Relaxed structures: In0.8125Al0.1875As/AlSb on In0.875Al0.125As(001)

Each layer is strained to the substrate's lattice, and an alloy is one quasirandom cell.

A superlattice of the two layers (Al29As24In19Sb24), relaxed in r2SCAN:
96
Lattice="8.5334 0 0 0 8.5334 0 0 0 36.7703" pbc="T T T"
Al 4.29 4.293 0.745
In 8.505 4.291 0.719
In 4.292 8.508 0.717
In 8.502 8.507 0.781
As 2.227 4.273 2.109
As 6.303 4.374 2.212
As 2.156 8.532 2.238
As 6.368 8.426 2.34
In 2.177 2.175 3.703
In 6.36 2.169 3.707
In 2.172 6.363 3.712
Al 6.361 6.363 3.718
As 8.434 6.384 5.088
As 0.003 2.14 5.173
As 4.367 6.293 5.209
As 4.268 2.235 5.296
Al 4.283 4.283 6.675
In 8.518 4.284 6.673
In 4.282 8.511 6.677
In 8.515 8.509 6.673
As 2.238 4.279 8.08
As 6.295 4.266 8.106
As 6.389 0.001 8.229
As 2.142 8.527 8.201
In 2.177 2.177 9.698
In 6.36 2.176 9.704
In 2.177 6.362 9.692
In 6.357 6.358 9.698
As 8.526 2.154 11.189
As 0.001 6.378 11.16
As 4.279 2.239 11.322
As 4.266 6.296 11.296
Al 4.283 4.284 12.736
In 8.513 4.283 12.729
In 4.284 8.519 12.73
In 8.509 8.516 12.688
As 2.232 4.268 14.121
As 2.119 0.002 14.202
As 6.298 4.368 14.206
As 6.408 8.434 14.285
In 2.15 2.157 15.691
In 6.383 2.154 15.679
In 2.148 6.379 15.691
Al 6.382 6.382 15.679
As 8.427 6.378 17.121
As 8.528 2.151 17.216
As 4.372 6.4 17.157
As 4.272 2.134 17.253
Al 4.291 4.288 18.516
Al 8.508 4.286 18.506
Al 4.29 8.513 18.514
Al 8.509 8.512 18.471
Sb 2.122 8.51 20.039
Sb 2.13 4.289 20.053
Sb 6.403 4.268 20.105
Sb 6.411 8.531 20.09
Al 2.13 2.13 21.601
Al 2.129 6.403 21.645
Al 6.404 2.13 21.658
Al 6.404 6.403 21.662
Sb 0.015 2.133 23.21
Sb 4.252 2.131 23.204
Sb 0.005 6.401 23.227
Sb 4.262 6.402 23.22
Al 0.005 0.004 24.79
Al 4.262 0.003 24.788
Al 0.005 4.263 24.789
Al 4.262 4.263 24.786
Sb 2.134 0 26.364
Sb 6.4 0.001 26.357
Sb 2.132 4.267 26.367
Sb 6.402 4.265 26.359
Al 2.131 2.131 27.935
Al 6.403 2.131 27.933
Al 2.131 6.402 27.938
Al 6.403 6.402 27.936
Sb 0.001 2.124 29.512
Sb 4.267 2.134 29.498
Sb 0.002 6.409 29.52
Sb 4.266 6.4 29.506
Al 0.004 0.005 31.111
Al 4.263 0.005 31.072
Al 0.005 4.262 31.074
Al 4.263 4.262 31.073
Sb 6.401 4.261 32.633
Sb 2.155 0.015 32.678
Sb 6.379 0.006 32.66
Sb 2.134 4.252 32.652
Al 6.381 2.145 34.228
Al 2.155 6.389 34.216
Al 6.38 6.389 34.208
Al 2.156 2.145 34.272
Sb 8.531 6.418 35.722
Sb 8.513 2.114 35.776
Sb 4.271 6.306 35.799
Sb 4.292 2.227 35.853
